Relaxed structures from a DFT study of a free-standing (011) film of 16 cation layers cut from monoclinic (P21/c) ZrO2; bare

They can include metastable forms, forms that only their symmetry keeps from distorting, and reference structures, such as a clean host or a free molecule. Many lattices were held, and may come from another functional. Learned potentials proposed many of the starting structures, and made any amorphous part.

A film (64 O and 32 Zr atoms), relaxed in r2SCAN+rVV10:
96
Lattice="5.1297 0 0 0.84 7.3948 0 0 0 42.2" pbc="T T F"
O 3.452 0.103 6.986
O 0.828 2.803 7.095
O 1.627 6.336 7.266
Zr 2.133 4.337 7.515
Zr 1.782 0.883 7.584
O 4.052 4.811 7.975
O 2.962 2.511 8.28
Zr 5.066 6.548 8.602
O 0.182 1.028 9.058
Zr 4.714 3.045 9.072
O 1.145 4.605 9.212
O 3.324 7.367 9.361
O 3.56 3.785 10.652
O 5.752 6.518 10.814
Zr 1.33 0.634 10.94
O 0.714 2.693 10.966
Zr 1.785 4.668 11.273
O 3.114 1.219 11.819
O 2.912 6.244 11.912
Zr 4.259 2.8 12.465
O 5.335 4.751 12.752
Zr 4.691 6.804 12.767
O 0.284 0.917 12.879
O 2.507 3.707 13.044
O 2.702 0.062 14.363
O 4.911 2.842 14.52
Zr 1.35 4.352 14.634
O 5.838 6.402 14.667
Zr 0.939 0.96 14.927
O 3.114 4.917 15.53
O 2.081 2.544 15.575
Zr 4.261 6.502 16.168
O 4.495 1.061 16.435
Zr 3.841 3.106 16.478
O 5.414 4.612 16.577
O 1.664 0.013 16.737
O 2.693 3.749 18.061
O 4.912 6.545 18.219
Zr 0.514 0.655 18.32
O 4.993 2.703 18.367
Zr 0.935 4.66 18.627
O 2.272 1.22 19.231
O 2.083 6.241 19.268
Zr 3.42 2.801 19.872
O 4.492 4.759 20.132
Zr 3.84 6.806 20.18
O 4.572 0.915 20.279
O 1.663 3.713 20.438
O 1.851 0.051 21.762
O 4.071 2.849 21.921
Zr 0.514 4.353 22.02
O 4.991 6.399 22.068
Zr 5.224 0.962 22.328
O 2.271 4.918 22.931
O 1.242 2.543 22.969
Zr 3.419 6.499 23.573
O 3.651 1.061 23.833
Zr 3 3.11 23.88
O 4.572 4.614 23.981
O 0.821 0.014 24.139
O 1.851 3.752 25.463
O 4.07 6.547 25.623
Zr 4.803 0.658 25.721
O 4.149 2.703 25.765
Zr 5.223 4.657 26.032
O 1.433 1.22 26.624
O 1.24 6.242 26.67
Zr 2.575 2.805 27.272
O 3.646 4.758 27.534
Zr 3.004 6.807 27.566
O 3.732 0.922 27.679
O 0.812 3.702 27.838
O 1.007 0.058 29.155
O 3.231 2.848 29.321
Zr 4.793 4.357 29.433
O 4.149 6.409 29.448
Zr 4.385 0.966 29.734
O 1.443 4.916 30.287
O 0.4 2.546 30.38
Zr 2.569 6.493 30.927
O 2.8 1.072 31.233
Zr 2.185 3.131 31.259
O 3.732 4.642 31.386
O 5.924 7.376 31.548
O 1.03 3.791 32.839
O 3.21 6.554 32.988
Zr 3.93 0.72 33.129
O 3.333 2.736 33.141
Zr 4.418 4.611 33.598
O 0.553 1.253 33.922
O 5.433 6.347 34.224
Zr 1.732 2.882 34.616
Zr 2.222 6.823 34.686
O 2.728 4.823 34.933
O 2.688 0.962 35.105
O 5.192 3.66 35.214
